Relaxed structures from a DFT study of the hcp Ru(0001) / 2.4 O atoms per nm² / CsCl-type NiAl(110) junction

They can include metastable forms and reference structures, such as a clean host or a free molecule. Learned potentials proposed many of the starting structures, and made any amorphous part.

One of the parted halves (Al28Ni28O), relaxed in r2SCAN with the first 28 atoms held:
57
Lattice="7.0849 0 0 2.4468 11.5407 0 0 0 32" pbc="T T F"
Al 1.71 0.747 23.258
Ni 6.44 1.571 23.258
Al 4.084 2.396 23.258
Ni 1.729 3.22 23.258
Al 6.458 4.044 23.258
Ni 4.103 4.869 23.258
Al 1.747 5.693 23.258
Ni 6.476 6.517 23.258
Al 4.121 7.342 23.258
Ni 1.765 8.166 23.258
Al 6.495 8.99 23.258
Ni 4.139 9.815 23.258
Al 8.868 10.639 23.258
Ni 6.513 11.464 23.258
Al 5.253 0.747 25.275
Ni 2.897 1.571 25.275
Al 0.542 2.396 25.275
Ni 5.271 3.22 25.275
Al 2.916 4.044 25.275
Ni 7.645 4.869 25.275
Al 5.289 5.693 25.275
Ni 2.934 6.517 25.275
Al 7.663 7.342 25.275
Ni 5.308 8.166 25.275
Al 2.952 8.99 25.275
Ni 7.681 9.815 25.275
Al 5.326 10.639 25.275
Ni 2.97 11.464 25.275
O 2.583 6.988 18.163
Al 6.479 4.057 19.141
Al 1.75 5.687 19.084
Al 4.097 7.335 19.077
Al 1.701 0.778 19.154
Al 4.086 2.393 19.162
Al 6.411 9.016 19.15
Al 8.854 10.716 19.173
Ni 1.741 3.241 19.34
Ni 8.737 8.295 19.293
Ni 6.489 11.488 19.344
Ni 6.442 1.606 19.356
Ni 4.159 4.808 19.397
Ni 6.401 6.506 19.364
Ni 4.138 9.874 19.379
Al 5.251 0.747 21.247
Al 0.547 2.416 21.248
Ni 7.667 4.907 21.248
Al 7.649 7.352 21.228
Ni 5.252 8.162 21.25
Al 2.928 8.996 21.232
Ni 7.675 9.796 21.223
Ni 2.89 1.573 21.277
Ni 5.289 3.211 21.283
Al 2.921 4.046 21.252
Al 5.286 5.687 21.271
Ni 2.942 6.509 21.29
Al 5.329 10.646 21.263
Ni 2.977 11.483 21.281
